Relaxed crystal structures

PdPt2Cl6 (C2/m), relaxed in r2SCAN+rVV10:
{"group": "C2/m", "cell": {"a": 10.45, "b": 9.821, "c": 3.917, "beta": 92.66}, "sites": [["Pt", "4g", 0, 0.1745, 0], ["Pd", "2d", 0, 0.5, 0.5], ["Cl", "4i", 0.1256, 0, 0.2322], ["Cl", "8j", 0.1289, 0.337, 0.251]]}

PdPt2Cl6 (P-1), relaxed in r2SCAN+rVV10:
{"group": "P-1", "cell": {"a": 6.878, "b": 6.583, "c": 9.784, "alpha": 76.24, "beta": 90.41, "gamma": 72.37}, "sites": [["Pt", "2i", 0.2382, 0.9516, 0.1822], ["Pt", "2i", 0.2442, 0.9418, 0.8338], ["Pd", "2i", 0.9769, 0.2428, 0.4587], ["Cl", "2i", 0.2323, 0.1951, 0.966], ["Cl", "2i", 0.2853, 0.691, 0.0515], ["Cl", "2i", 0.223, 0.219, 0.2967], ["Cl", "2i", 0.2368, 0.1958, 0.628], ["Cl", "2i", 0.2784, 0.6868, 0.3881], ["Cl", "2i", 0.2831, 0.6701, 0.7195]]}

PdPt2Cl6 (P21/c), relaxed in r2SCAN+rVV10:
{"group": "P2_1/c", "cell": {"a": 5.43, "b": 11.848, "c": 6.437, "beta": 107.79}, "sites": [["Pd", "2a", 0, 0, 0], ["Pt", "4e", 0.0072, 0.3338, 0.0023], ["Cl", "4e", 0.261, 0.085, 0.3161], ["Cl", "4e", 0.2617, 0.4186, 0.3156], ["Cl", "4e", 0.2481, 0.7519, 0.3114]]}
